Relaxed surfaces of SbTa2F3O6 (C2)

Miller indices refer to the conventional cell with roughly a = 9.3 Å, b = 5.4 Å, c = 13.5 Å, beta = 90.2°. A slab's termination, or an adsorbate's site, needn't be the most stable one. Unless it was free, the lattice is the bulk crystal's, which may come from another functional.

A (112) slab (18 F, 36 O, 6 Sb and 12 Ta atoms), relaxed in r2SCAN with the first 26 atoms held:
72
Lattice="5.4369 0 0 -0.0746 16.4277 0 0 0 28.2108" pbc="T T F"
F 2.461 1.803 12.187
F 0.298 10.02 12.195
O 1.221 4.159 12.603
F 1.374 12.449 12.671
Sb 5.259 8.195 12.879
Sb 2.599 16.379 12.924
O 4.177 12.09 13.045
F 3.853 3.96 13.062
O 4.994 6.363 13.332
O 2.908 14.559 13.393
O 4.27 0.59 13.786
O 3.864 8.931 13.945
Ta 0.153 4.679 13.991
Ta 2.864 12.806 14.102
O 1.129 8.494 14.254
O 1.569 0.417 14.406
O 0.153 2.868 14.784
O 2.243 11.049 14.789
O 1.448 5.346 15.146
F 1.033 13.466 15.149
Ta 5.401 1.093 15.174
Ta 2.508 9.287 15.214
F 4.089 4.963 15.57
O 3.835 13.193 15.639
F 3.01 7.302 16.045
F 5.098 15.513 16.036
F 0.501 3.254 7.617
F 1.752 11.404 7.578
F 4.05 10.332 8.039
F 3.646 2.157 8.121
O 4.222 6.917 8.842
Sb 5.234 2.384 9.101
Sb 2.514 10.619 9.084
O 0.095 0.541 9.228
O 2.066 8.809 9.325
O 1.77 14.736 9.48
O 1.43 2.97 10.033
Ta 3.068 7.299 10.054
O 1.104 11.427 10.112
Ta 0.383 15.37 10.272
O 4.26 3.154 10.532
O 3.734 11.18 10.474
O 2.606 5.472 10.626
O 4.958 13.676 10.774
Ta 2.576 3.735 11.245
Ta 5.204 11.933 11.325
F 3.71 16.166 11.328
O 4.1 8.105 11.366
F 1.297 7.638 11.726
O 1.036 15.994 11.889
O 3.914 1.36 16.449
F 4.058 9.79 16.537
Sb 2.527 5.463 16.685
Sb 5.297 13.679 16.726
F 1.065 1.233 16.926
O 1.527 9.327 16.924
O 2.135 3.697 17.227
O 0.092 11.947 17.388
O 1.428 14.354 17.653
Ta 2.944 2.04 17.84
O 1.182 6.327 17.814
Ta 0.259 10.122 17.99
O 3.768 5.761 18.146
O 4.248 14.35 18.259
O 4.784 8.439 18.706
O 2.605 0.332 18.915
O 4.137 2.686 18.92
Ta 5.17 6.688 18.864
Ta 2.624 14.955 18.881
O 1.081 10.422 19.484
F 0.006 6.237 20.641
F 2.274 14.308 20.578

A (31-2) slab (30 F, 60 O, 10 Sb and 20 Ta atoms), relaxed in r2SCAN with the first 42 atoms held:
120
Lattice="9.4244 0 0 -0.0578 14.4469 0 0 0 27.6164" pbc="T T F"
O 9.391 5.38 11.286
O 0.466 2.628 11.61
Ta 3.097 13.556 11.637
O 5.785 2.835 11.673
Ta 7.698 6.328 11.667
O 4.674 12.362 11.827
O 1.565 0.075 11.977
O 5.711 9.724 11.973
O 0.495 9.896 12.024
O 7.361 11.926 12.5
O 6.189 7.032 12.591
F 2.137 11.967 12.609
Sb 0.134 1.09 12.716
O 2.154 4.579 12.748
Sb 4.762 8.276 12.804
F 3.151 9.47 12.77
F 7.356 4.641 12.865
F 7.887 2.02 13.318
O 3.547 6.927 13.437
Ta 6.024 3.166 13.532
F 8.826 6.835 13.483
Ta 1.328 10.345 13.662
O 8.844 14.027 13.704
O 4.682 4.373 13.811
F 3.575 13.94 13.76
O 5.182 1.621 14.135
O 1.077 1.829 14.198
Ta 2.989 5.322 14.193
Ta 7.813 12.55 14.162
O -0.035 11.356 14.352
O 1.003 8.717 14.498
O 5.21 8.89 14.549
O 6.223 13.516 14.502
O 2.653 10.92 15.026
O 1.481 6.025 15.116
F 6.853 10.96 15.134
Sb 4.849 0.083 15.241
O 6.87 3.572 15.273
Sb 0.053 7.27 15.329
F 7.867 8.463 15.296
F 2.648 3.635 15.39
F 3.179 1.014 15.843
F 6.408 5.374 6.771
F 1.141 12.753 6.891
O 7.263 13.879 7.473
Sb 0.113 3.094 7.695
O 1.91 6.647 7.744
Sb 4.747 10.274 7.733
F 3.193 11.556 7.718
O 3.586 8.893 8.33
F 7.842 3.986 8.368
O 9.023 1.471 8.549
Ta 5.955 5.124 8.574
O 4.606 6.318 8.646
F 8.692 8.77 8.594
Ta 1.366 12.343 8.702
F 3.617 1.424 8.866
Ta 7.812 0.047 9.026
O 5.102 3.575 8.999
Ta 2.855 7.27 9.06
O 1.115 3.803 9.151
O 0.978 10.659 9.278
O 9.364 13.268 9.299
O 6.315 1.143 9.457
O 5.28 10.896 9.459
O 2.672 13.023 9.893
O 6.872 5.711 10.106
F 6.821 12.997 10.131
Sb 4.815 2.049 10.202
O 1.501 8.069 10.158
F 2.645 5.628 10.334
Sb 0.023 9.255 10.266
F 7.887 10.535 10.305
F 3.188 3.04 10.87
Ta 1.32 4.162 11.023
F 4.17 7.823 10.985
O 8.246 7.95 11.037
Ta 6.052 11.347 11.15
O 4.236 0.547 11.276
F 8.388 0.493 11.259
O 8.2 5.947 15.844
F 4.333 5.637 15.881
Ta 1.282 2.18 16.061
Ta 6.061 9.383 16.193
O 9.328 3.338 16.283
O 4.083 13.134 16.316
F 8.195 13.017 16.362
O 0.475 0.575 16.566
O 5.8 0.885 16.69
Ta 3.13 11.614 16.727
Ta 7.696 4.42 16.812
O 4.808 10.53 16.793
O 1.335 12.31 16.883
F 2.859 7.095 16.992
O 0.391 7.691 17.204
O 5.524 7.857 17.188
F 2.458 9.59 17.276
O 7.461 9.809 17.516
O 6.171 5.245 17.721
Sb 4.586 6.302 17.716
O 2.144 2.473 17.798
Sb 0.152 13.534 17.759
F 7.294 2.799 18.022
F 8.846 4.928 18.255
Ta 1.71 8.225 18.384
F 8.151 0.399 18.537
Ta 6.206 0.954 18.49
O 3.609 4.931 18.577
F 3.17 11.562 18.623
O 8.699 12.247 18.894
Ta 8.363 10.396 19.045
Ta 3.287 3.133 19.107
O 5.606 13.894 19.132
O 1.351 14.208 19.066
O 4.901 2.137 19.247
O 3.65 7.635 19.2
O 0.597 9.363 19.328
O 2.428 7.012 19.7
O 7.342 10.122 20.408
O 2.472 3.143 20.65

A (100) slab (18 F, 36 O, 6 Sb and 12 Ta atoms), relaxed in r2SCAN:
72
Lattice="5.4433 0 0 0 13.4203 0 0 0 28.6773" pbc="T T F"
O 5.246 5.645 6.748
O 5.081 12.391 6.688
O 3.636 3.672 8.202
O 3.892 10.085 8.152
Ta 5.017 11.72 8.254
Ta 4.819 5.272 8.352
O 1.182 10.781 8.574
F 3.192 6.211 8.765
O 0.878 4.321 9.166
F 3.333 12.268 9.211
F 0.01 6.838 9.529
F 0.178 13.184 9.545
Sb 2.451 3.377 9.622
Sb 2.644 10.114 9.566
O 1.494 1.874 10.18
F 4.096 2.048 10.198
O 1.724 8.588 10.19
F 4.368 9.267 10.544
O 3.069 4.386 11.112
O 2.434 10.998 11.245
Ta 0.145 1.033 11.273
Ta 0.342 7.865 11.29
O 4.103 13.27 11.766
O 4.119 6.919 11.866
O 1.357 6.476 11.978
O 1.346 13.37 12.169
Ta 3.019 5.627 12.534
O 5.371 2.327 12.586
Ta 2.876 12.195 12.599
O 0.454 9.014 12.753
F 1.562 4.229 13.458
O 4.101 11.051 13.515
O 4.278 4.703 13.626
F 1.376 11.275 13.846
Sb 5.413 3.317 14.253
F 2.597 6.638 14.308
F 2.954 13.348 14.309
Sb 5.413 9.959 14.364
F 1.376 2 14.771
O 4.278 8.573 14.992
O 4.101 2.224 15.102
F 1.561 9.048 15.161
O 0.453 4.26 15.866
Ta 2.876 1.081 16.019
O 5.37 10.95 16.031
Ta 3.019 7.648 16.082
O 1.346 13.327 16.448
O 1.356 6.799 16.638
O 4.118 6.355 16.75
O 4.102 0.006 16.851
Ta 0.342 5.411 17.327
Ta 0.145 12.243 17.344
O 2.435 2.279 17.372
O 3.07 8.887 17.507
F 4.367 4.01 18.075
O 1.723 4.689 18.428
F 4.097 11.226 18.419
O 1.495 11.402 18.436
Sb 2.45 9.898 18.995
F 0.177 0.09 19.073
Sb 2.643 3.163 19.051
F 0.008 6.439 19.087
F 3.331 1.007 19.406
O 0.876 8.954 19.449
F 3.192 7.062 19.86
O 1.18 2.495 20.04
Ta 4.818 8.004 20.266
Ta 5.015 1.555 20.363
O 3.634 9.603 20.415
O 3.89 3.19 20.467
O 5.081 0.885 21.929
O 5.25 7.634 21.87

A (110) slab (36 F, 72 O, 12 Sb and 24 Ta atoms), relaxed in r2SCAN with the first 56 atoms held:
144
Lattice="10.8738 0 0 -0.0874 13.4201 0 0 0 29.0364" pbc="T T F"
O 1.448 9.032 11.595
O 6.885 9.032 11.595
F 3.832 2.246 11.651
F 9.269 2.246 11.651
O 1.197 2.303 12.209
O 6.634 2.303 12.209
F 4.089 8.961 12.162
F 9.526 8.961 12.162
O 5.043 0.06 12.743
O 10.479 0.06 12.743
O 0.153 6.794 12.72
O 5.59 6.794 12.72
Sb 2.535 10.046 12.815
Sb 7.971 10.046 12.815
Sb 2.673 3.338 12.87
Sb 8.11 3.338 12.87
O 4.27 4.355 13.209
O 9.706 4.355 13.209
O 1.14 11.26 13.267
O 6.576 11.26 13.267
O 1.569 4.569 13.817
O 7.006 4.569 13.817
O 3.841 11.08 13.771
O 9.278 11.08 13.771
Ta -0.036 5.564 14.057
Ta 5.401 5.564 14.057
Ta 5.22 12.28 14.102
Ta 10.657 12.28 14.102
O 2.27 8.805 14.238
O 7.707 8.805 14.238
O 2.982 2.116 14.298
O 8.419 2.116 14.298
O 3.933 6.583 14.905
O 9.37 6.583 14.905
F 1.361 13.394 14.917
F 6.798 13.394 14.917
F 1.128 6.682 15.395
F 6.565 6.682 15.395
O 4.164 13.314 15.429
O 9.601 13.314 15.429
Ta 2.865 7.805 15.743
Ta 8.302 7.805 15.743
Ta 2.938 1.087 15.884
Ta 8.375 1.087 15.884
F 5.173 4.414 15.916
F 10.61 4.414 15.916
F 0.285 11.131 15.921
F 5.722 11.131 15.921
O 4.161 9.014 16.307
O 9.597 9.014 16.307
F 1.107 2.228 16.363
F 6.544 2.228 16.363
O 3.909 2.285 16.921
O 9.346 2.285 16.921
F 1.364 8.943 16.874
F 6.801 8.943 16.874
O 4.992 2.905 6.595
O 10.417 2.916 6.593
F 5.466 9.527 6.746
O 2.108 0.147 8.04
O 7.706 0.098 7.995
O 2.984 6.912 7.971
O 8.516 6.884 7.973
Sb 10.74 10.073 8.123
Sb 0.058 3.462 8.262
Sb 5.496 3.482 8.258
O 3.951 11.55 8.279
O 1.687 4.399 8.362
O 7.123 4.42 8.356
Sb 5.213 10.233 8.44
O 9.48 11.428 8.566
O 6.832 10.916 8.992
O 1.342 10.954 9.007
O 9.788 4.62 9.195
O 4.356 4.673 9.15
Ta 2.739 5.756 9.239
Ta 8.207 5.752 9.238
Ta 2.456 12.469 9.293
Ta 8.014 12.45 9.291
O 0.239 2.111 9.564
O 5.654 2.131 9.566
O 4.82 8.815 9.556
O 10.361 8.873 9.577
O 1.196 6.649 10.117
O 6.642 6.666 10.114
F 4.138 0.017 10.203
F 9.559 0.076 10.238
F 3.844 6.729 10.721
F 9.271 6.732 10.726
O 1.392 13.312 10.723
O 6.823 13.31 10.665
Ta 0.148 7.831 11.039
Ta 5.599 7.798 11.07
Ta 0.21 1.119 11.196
Ta 5.652 1.105 11.18
F 2.448 4.408 11.237
F 7.872 4.413 11.244
F 3.049 11.111 11.231
F 8.449 11.138 11.259
O 8.283 6.813 17.426
O 2.336 0.088 17.508
O 7.781 0.102 17.517
Sb 5.414 3.412 17.534
Sb 10.82 3.374 17.504
O 2.861 6.813 17.477
Sb 5.243 10.034 17.482
Sb 10.673 10.023 17.498
O 1.582 4.34 17.636
O 7.013 4.397 17.808
O 3.938 11.382 17.896
O 9.377 11.389 17.92
O 6.637 10.944 18.445
O 1.185 10.969 18.443
O 4.339 4.628 18.49
O 9.769 4.558 18.497
Ta 2.573 5.403 18.765
Ta 2.493 12.177 18.792
Ta 7.922 12.179 18.799
Ta 8.136 5.537 18.857
O 0.45 2.255 19.043
O 10.3 8.913 18.989
O 4.897 8.962 19.003
O 5.865 2.281 19.09
O 1.123 6.348 19.645
O 6.651 6.622 19.65
F 3.643 0.743 19.771
F 9.139 0.661 19.845
F 9.311 6.668 20.038
O 6.439 13.144 20.02
O 1.038 13.142 20.057
F 2.413 4.107 20.204
Ta 0.039 1.085 20.34
Ta 5.417 1.067 20.331
Ta 5.228 7.603 20.251
Ta 0.326 7.897 20.332
F 7.852 4.383 20.379
F 3.678 6.436 20.388
O 1.821 8.817 20.504
F 8.663 11.738 20.497
F 3.332 11.841 20.471
O 5.655 8.283 21.781
F 5.658 1.704 22.046
F 0.297 1.756 22.039
F 10.549 7.912 22.084

A (31-2) slab (30 F, 60 O, 10 Sb and 20 Ta atoms), relaxed in r2SCAN with the first 42 atoms held:
120
Lattice="9.4244 0 0 -0.0578 14.4469 0 0 0 27.0498" pbc="T T F"
O 9.391 5.38 11.286
O 0.466 2.628 11.61
Ta 3.097 13.556 11.637
O 5.785 2.835 11.673
Ta 7.698 6.328 11.667
O 4.674 12.362 11.827
O 1.565 0.075 11.977
O 5.711 9.724 11.973
O 0.495 9.896 12.024
O 7.361 11.926 12.5
O 6.189 7.032 12.591
F 2.137 11.967 12.609
Sb 0.134 1.09 12.716
O 2.154 4.579 12.748
Sb 4.762 8.276 12.804
F 3.151 9.47 12.77
F 7.356 4.641 12.865
F 7.887 2.02 13.318
O 3.547 6.927 13.437
Ta 6.024 3.166 13.532
F 8.826 6.835 13.483
Ta 1.328 10.345 13.662
O 8.844 14.027 13.704
O 4.682 4.373 13.811
F 3.575 13.94 13.76
O 5.182 1.621 14.135
O 1.077 1.829 14.198
Ta 2.989 5.322 14.193
Ta 7.813 12.55 14.162
O -0.035 11.356 14.352
O 1.003 8.717 14.498
O 5.21 8.89 14.549
O 6.223 13.516 14.502
O 2.653 10.92 15.026
O 1.481 6.025 15.116
F 6.853 10.96 15.134
Sb 4.849 0.083 15.241
O 6.87 3.572 15.273
Sb 0.053 7.27 15.329
F 7.867 8.463 15.296
F 2.648 3.635 15.39
F 3.179 1.014 15.843
O 5.644 10.237 6.311
F 6.413 5.343 6.773
F 1.159 12.798 6.915
O 7.286 13.931 7.462
Sb 0.109 3.102 7.703
F 3.205 11.553 7.685
O 1.853 6.541 7.802
Sb 4.654 10.239 7.808
O 3.491 8.848 8.235
F 7.844 3.983 8.398
O 9.034 1.482 8.584
Ta 5.951 5.132 8.572
O 4.601 6.33 8.638
F 8.711 8.76 8.6
Ta 1.341 12.36 8.715
F 3.605 1.432 8.872
Ta 7.81 0.066 9.034
O 5.093 3.587 9.009
Ta 2.822 7.214 9.062
O 1.127 3.806 9.155
O 0.987 10.662 9.279
O 9.342 13.265 9.335
O 6.307 1.151 9.458
O 5.278 10.879 9.455
O 2.672 13.018 9.89
O 6.869 5.72 10.105
F 6.796 12.993 10.115
Sb 4.807 2.056 10.202
O 1.517 8.073 10.166
Sb 0.03 9.253 10.267
F 7.882 10.534 10.308
F 2.669 5.618 10.36
F 3.185 3.035 10.887
Ta 1.316 4.16 11.025
F 4.179 7.843 10.974
O 8.251 7.949 11.042
Ta 6.065 11.351 11.166
O 4.235 0.545 11.274
F 8.377 0.494 11.269
O 8.237 5.871 15.715
F 4.383 6.14 15.679
Ta 1.342 2.13 16.058
Ta 6.036 9.343 16.207
O 3.994 13.11 16.222
O 9.269 3.114 16.28
F 8.249 13.037 16.304
O 0.74 0.453 16.566
O 5.72 0.754 16.797
Ta 7.818 4.395 16.755
O 4.774 10.497 16.774
Ta 3.127 11.59 16.777
O 4.439 4.075 17.026
O 1.275 12.122 17.051
O 0.31 7.654 17.18
O 5.536 7.858 17.295
F 3.019 7.14 17.499
O 7.4 9.888 17.5
Sb 4.79 6.117 17.583
O 2.153 2.727 17.82
O 6.515 5.399 17.793
F 2.6 9.68 17.781
Sb 0.149 13.498 17.774
F 9.127 4.876 18.064
F 8.208 0.527 18.22
F 7.313 2.894 18.202
Ta 6.278 1.106 18.53
Ta 3.657 3.529 18.543
Ta 1.456 8.265 18.529
F 3.434 11.935 18.614
O 8.487 12.382 18.903
Ta 8.133 10.535 19.079
O 4.848 2.272 19.195
O 3.941 5.368 19.171
O 1.248 14.179 19.162
O 0.295 9.518 19.352
O 5.962 14.227 19.585
O 1.739 7.2 19.871
O 7.031 10.235 20.408

A (11-4) slab (24 F, 48 O, 8 Sb and 16 Ta atoms), relaxed in r2SCAN with the first 35 atoms held:
96
Lattice="5.4369 0 0 -0.113 23.0969 0 0 0 25.7151" pbc="T T F"
F 1.02 15.853 10.696
F 1.377 4.725 10.987
O 3.822 16.341 10.972
Ta 2.878 3.143 11.263
F 3.01 9.046 11.389
Ta 2.851 14.803 11.35
F 2.361 20.586 11.392
F 1.361 13.37 11.7
O 3.946 1.753 11.775
F 1.141 2.211 11.978
Ta 5.414 0.472 12.117
Ta 5.22 12.061 12.137
O 4.164 13.742 12.061
O 4.994 6.329 12.314
O 0.17 17.938 12.331
O 1.14 10.79 12.487
O 4.169 22.179 12.613
O 1.469 22.798 12.789
O 3.841 11.097 12.926
O 2.878 3.928 13.079
O 2.23 15.481 13.111
Sb 2.535 9.72 13.217
Sb 2.573 21.314 13.248
O 1.448 8.138 13.34
F 3.732 19.688 13.434
F 4.089 8.56 13.725
O 1.097 20.176 13.71
Ta 0.153 6.978 14.001
F 5.186 1.324 14.13
F 0.285 12.881 14.127
Ta 0.126 18.638 14.088
F 4.073 17.205 14.438
O 1.221 5.589 14.513
F 3.853 6.046 14.715
O 1.44 17.577 14.799
O 3.161 3.017 6.309
O 1.413 0.636 7.466
O 2.825 18.977 7.572
Sb 2.695 2.06 7.741
O 2.062 7.821 7.668
O 1.26 12.47 7.729
Sb 2.734 13.769 7.694
F 4.055 12.264 7.776
F 4.747 9.776 7.915
F 4.507 21.358 7.953
F 4.194 0.825 8.131
Ta 0.423 22.489 8.572
F 0.304 5.228 8.745
Ta 0.379 11.106 8.669
F 5.094 16.768 8.727
O 1.741 21.311 8.863
O 1.777 10.122 9.222
Ta 2.686 19.519 9.199
Ta 2.416 8.136 9.321
O 2.226 2.37 9.513
O 2.791 14.005 9.558
O 3.886 7.024 9.698
O 1.514 18.322 9.943
O 4.339 19.099 10.032
O 0.225 0.022 10.278
O 1.064 7.351 10.298
O 5.062 11.664 10.284
Sb 5.241 5.904 10.445
O 4.12 4.279 10.546
Sb 5.311 17.489 10.485
Ta 2.71 4.378 14.986
O 2.362 10.283 15.046
O 3.74 14.424 15
Ta 2.498 15.934 14.968
O 2.865 21.958 15.042
O 1.603 2.928 15.465
O 4.389 3.501 15.522
O 0.065 7.714 15.792
O 0.996 15.058 15.757
O 4.879 19.28 15.8
Sb 0.012 1.991 15.913
Sb 5.205 13.641 15.863
O 1.05 0.466 16.329
F 1.34 12.51 16.324
O 4.08 11.993 16.44
O 3.889 1.158 16.685
F 2.579 5.115 16.723
F 3.17 16.425 16.669
Ta 2.685 22.752 16.823
Ta 2.41 10.729 16.94
F 1.595 20.861 17.238
Ta 5.125 8.494 17.446
Ta 5.221 20.164 17.401
O 3.346 9.216 17.471
O 0.753 10.067 17.483
O 4.43 13.05 17.523
O 4.049 21.609 17.549
F 2.609 11.69 18.526
F 2.092 23.05 18.582
O 5.033 19.09 18.722
O 0.032 7.433 18.755

A (011) slab (30 F, 60 O, 10 Sb and 20 Ta atoms), relaxed in r2SCAN with the first 47 atoms held:
120
Lattice="9.4133 0 0 -0.1009 14.4819 0 0 0 27.539" pbc="T T F"
Ta 1.625 6.318 11.596
F 9.363 5.061 11.704
F 4.181 9.884 11.654
O 8.299 9.997 11.695
Ta 6.377 13.512 11.693
F 8.422 2.527 11.922
O 3.027 7.502 11.9
O 4.251 2.669 11.965
O 6.839 4.632 12.494
O 7.735 14.473 12.523
O 2.473 4.819 12.57
O 1.579 2.151 12.666
Sb 0.03 1.016 12.755
Sb 4.576 8.255 12.755
O 2.583 11.776 12.796
O 6.629 11.92 12.854
Ta 2.981 3.212 13.274
O 6.183 9.152 13.302
O 0.913 13.963 13.304
Ta 7.541 10.419 13.376
F 5.03 14.072 13.353
O 5.061 6.596 13.558
F 0.89 6.728 13.626
F 9.312 11.487 13.715
Ta 6.332 5.295 14.119
F 4.656 4.038 14.226
F 8.888 8.861 14.176
O 3.592 8.974 14.217
Ta 1.671 12.489 14.215
F 3.716 1.504 14.444
O 7.733 6.479 14.422
O 8.958 1.646 14.488
O 2.133 3.609 15.016
O 3.028 13.45 15.045
O 7.18 3.796 15.092
O 6.286 1.128 15.188
Sb 9.283 7.232 15.277
O 7.289 10.753 15.318
Sb 4.635 14.474 15.277
O 1.922 10.897 15.376
Ta 7.687 2.189 15.796
O 1.476 8.129 15.824
O 5.62 12.94 15.826
Ta 2.834 9.396 15.898
F 0.324 13.049 15.875
O 0.354 5.573 16.08
F 5.596 5.705 16.148
O 2.647 6.458 7.077
O 7.072 6.889 7.301
O 7.035 13.649 7.408
Sb 0.112 2.993 7.73
O 1.877 3.822 7.67
Sb 4.688 10.246 7.738
O 2.79 13.916 7.735
O 6.479 10.978 8.036
O 0.662 1.254 8.268
Ta 2.927 5.273 8.301
F 0.136 13.107 8.328
F 5.108 1.676 8.397
Ta 7.684 12.41 8.423
O 4.997 8.513 8.495
F 4.819 5.815 8.647
F 0.896 8.582 8.765
Ta 6.451 7.261 8.892
F 8.987 10.792 9.063
Ta 1.775 14.435 9.053
O 3.781 10.99 9.238
F 3.818 3.671 9.501
O 9.023 3.664 9.459
O 7.695 8.516 9.474
O 2.01 5.861 9.824
O 7.157 5.746 9.936
O 3.001 1.122 9.995
Sb 4.699 2.013 10.208
O 6.334 3.089 10.221
O 7.272 12.863 10.186
Sb 9.313 9.2 10.254
O 1.965 12.887 10.27
O 5.641 0.457 10.837
Ta 7.68 4.198 10.765
O 1.504 10.158 10.809
F 0.377 0.548 10.879
Ta 2.854 11.405 10.876
F 5.51 7.695 11.109
O 0.299 7.597 11.227
F 4.638 12.479 11.22
F 4.66 10.409 16.13
F 4.243 7.851 16.527
F 0.018 2.898 16.701
Ta 1.559 4.285 16.742
F 8.239 0.367 16.786
O 3.049 5.436 16.757
O 8.359 7.865 16.837
Ta 6.311 11.498 16.816
O 4.265 0.543 17.065
O 1.416 0.35 17.433
O 6.987 2.549 17.597
O 7.855 12.289 17.571
Sb 4.483 6.272 17.725
O 2.607 2.84 17.769
O 2.756 9.716 17.833
Sb 9.289 13.558 17.755
O 6.634 9.88 18.012
Ta 2.892 1.113 18.211
F 5.088 11.978 18.208
O 6.076 7.136 18.364
Ta 7.465 8.335 18.399
O 1.162 12.269 18.428
F 0.931 4.665 18.49
O 5.053 4.649 18.6
F 9.309 9.53 18.794
Ta 5.985 3.105 19.047
O 3.214 6.927 18.963
Ta 1.551 10.526 18.989
O 8.687 14.228 19.416
F 4.64 1.75 19.452
F 2.529 0.519 19.94
F 7.917 8.023 20.181
O 7.025 3.415 20.388
O 2.165 10.518 20.599

A (011) slab (30 F, 60 O, 10 Sb and 20 Ta atoms), relaxed in r2SCAN with the first 47 atoms held:
120
Lattice="9.4133 0 0 -0.1009 14.4819 0 0 0 27.539" pbc="T T F"
Ta 1.625 6.318 11.596
F 9.363 5.061 11.704
F 4.181 9.884 11.654
O 8.299 9.997 11.695
Ta 6.377 13.512 11.693
F 8.422 2.527 11.922
O 3.027 7.502 11.9
O 4.251 2.669 11.965
O 6.839 4.632 12.494
O 7.735 14.473 12.523
O 2.473 4.819 12.57
O 1.579 2.151 12.666
Sb 0.03 1.016 12.755
Sb 4.576 8.255 12.755
O 2.583 11.776 12.796
O 6.629 11.92 12.854
Ta 2.981 3.212 13.274
O 6.183 9.152 13.302
O 0.913 13.963 13.304
Ta 7.541 10.419 13.376
F 5.03 14.072 13.353
O 5.061 6.596 13.558
F 0.89 6.728 13.626
F 9.312 11.487 13.715
Ta 6.332 5.295 14.119
F 4.656 4.038 14.226
F 8.888 8.861 14.176
O 3.592 8.974 14.217
Ta 1.671 12.489 14.215
F 3.716 1.504 14.444
O 7.733 6.479 14.422
O 8.958 1.646 14.488
O 2.133 3.609 15.016
O 3.028 13.45 15.045
O 7.18 3.796 15.092
O 6.286 1.128 15.188
Sb 9.283 7.232 15.277
O 7.289 10.753 15.318
Sb 4.635 14.474 15.277
O 1.922 10.897 15.376
Ta 7.687 2.189 15.796
O 1.476 8.129 15.824
O 5.62 12.94 15.826
Ta 2.834 9.396 15.898
F 0.324 13.049 15.875
O 0.354 5.573 16.08
F 5.596 5.705 16.148
O 2.65 6.455 7.074
O 7.07 6.897 7.307
O 7.034 13.656 7.415
Sb 0.107 2.993 7.727
O 1.874 3.823 7.672
Sb 4.685 10.248 7.734
O 2.786 13.918 7.736
O 6.478 10.982 8.03
O 0.66 1.256 8.271
Ta 2.925 5.272 8.301
F 0.136 13.106 8.327
F 5.106 1.676 8.397
Ta 7.682 12.411 8.423
O 4.995 8.521 8.505
F 4.818 5.82 8.65
F 0.891 8.58 8.763
Ta 6.444 7.266 8.899
F 8.988 10.792 9.067
Ta 1.77 14.437 9.055
O 3.783 10.997 9.238
F 3.818 3.672 9.5
O 9.021 3.668 9.457
O 7.695 8.52 9.474
O 2.008 5.863 9.824
O 7.153 5.75 9.941
O 3.004 1.12 9.991
Sb 4.702 2.015 10.208
O 6.335 3.091 10.219
O 7.271 12.859 10.188
Sb 9.317 9.202 10.255
O 1.961 12.889 10.273
O 5.643 0.458 10.835
Ta 7.682 4.2 10.763
O 1.508 10.156 10.807
F 0.377 0.548 10.879
Ta 2.856 11.408 10.874
F 5.512 7.694 11.11
O 0.298 7.598 11.228
F 4.636 12.482 11.224
F 4.654 10.414 16.131
F 4.243 7.857 16.531
F 0.014 2.902 16.701
Ta 1.567 4.289 16.739
F 8.234 0.369 16.793
O 3.05 5.441 16.759
O 8.37 7.876 16.837
Ta 6.312 11.498 16.817
O 4.266 0.542 17.065
O 1.415 0.35 17.428
O 6.98 2.556 17.598
O 7.855 12.288 17.573
Sb 4.48 6.277 17.727
O 2.609 2.839 17.767
O 2.747 9.71 17.838
Sb 9.289 13.558 17.755
O 6.625 9.874 18.007
Ta 2.89 1.112 18.208
F 5.089 11.978 18.209
O 6.096 7.118 18.347
Ta 7.466 8.335 18.397
O 1.162 12.27 18.431
F 0.938 4.666 18.49
O 5.035 4.65 18.609
F 9.301 9.543 18.805
Ta 5.977 3.11 19.047
O 3.273 6.981 19.002
Ta 1.548 10.527 18.994
O 8.7 14.237 19.418
F 4.64 1.75 19.451
F 2.528 0.519 19.938
F 7.916 8.022 20.18
O 7.018 3.418 20.391
O 2.158 10.519 20.606

A (11-2) slab (18 F, 36 O, 6 Sb and 12 Ta atoms), relaxed in r2SCAN with the first 30 atoms held:
72
Lattice="5.4369 0 0 -0.1002 16.3696 0 0 0 26.6094" pbc="T T F"
O 2.33 0.07 11.345
O 0.153 8.261 11.313
O 0.27 2.647 11.433
F 2.461 5.456 11.433
O 2.27 10.78 11.396
F 0.285 13.65 11.433
O 4.161 12.142 12.968
F 3.832 3.927 13.057
O 4.27 6.549 13.116
Ta -0.036 8.025 13.114
O 3.852 14.926 13.051
Ta 2.495 16.241 13.147
F 4.173 1.252 13.172
O 3.933 9.347 13.221
Ta 2.865 10.828 13.203
Ta 0.226 2.718 13.322
Sb 2.673 5.522 13.425
Sb 5.247 13.674 13.381
O 1.197 4.295 13.48
O 1.569 7.074 13.49
F 1.364 12.41 13.472
O 1.54 1.481 13.637
F 1.128 9.71 13.564
O 1.116 15.069 13.567
O 5.043 2.769 15.209
O 2.865 10.96 15.176
O 2.982 5.345 15.296
F 5.173 8.155 15.296
O 4.982 13.478 15.259
F 2.997 16.348 15.296
O 4.95 13.622 7.285
O 2.879 5.326 7.353
F 5.184 2.832 7.694
F 4.518 7.32 8.565
O 1.374 9.77 8.883
F 1.326 15.158 8.933
O 1.429 12.494 9.037
Ta 5.272 13.636 8.961
F 1.221 1.248 9.101
Ta 2.755 5.282 9.061
O 1.632 3.844 9.353
O 1.717 7.027 9.356
F 3.98 9.662 9.404
O 4.014 15.168 9.446
Ta 0.427 8.269 9.473
Ta 2.85 0.121 9.589
O 3.93 1.59 9.579
Sb 5.4 2.947 9.558
Sb 2.588 11.136 9.59
O 4.106 12.236 9.589
O 4.415 4.578 9.705
O 1.381 14.93 16.588
O 1.468 1.605 16.74
F 1.326 6.83 16.905
O 1.154 9.616 16.892
Ta 2.599 10.737 16.975
Ta 0.247 13.566 17.022
Ta 5.258 2.521 17.131
Ta 2.845 5.408 17.099
F 1.147 4.351 17.21
O 4.212 1.03 17.33
Sb 2.48 0.133 17.354
F 4.116 12.163 17.364
O 3.857 3.948 17.495
O 4.02 6.777 17.459
O 3.884 9.525 17.532
O 1.472 12.264 17.526
Sb 5.356 8.235 17.618
F 4.706 14.495 18.283
F 0.305 2.683 18.944
O 2.221 15.91 19.045
O 0.551 8.092 19.296
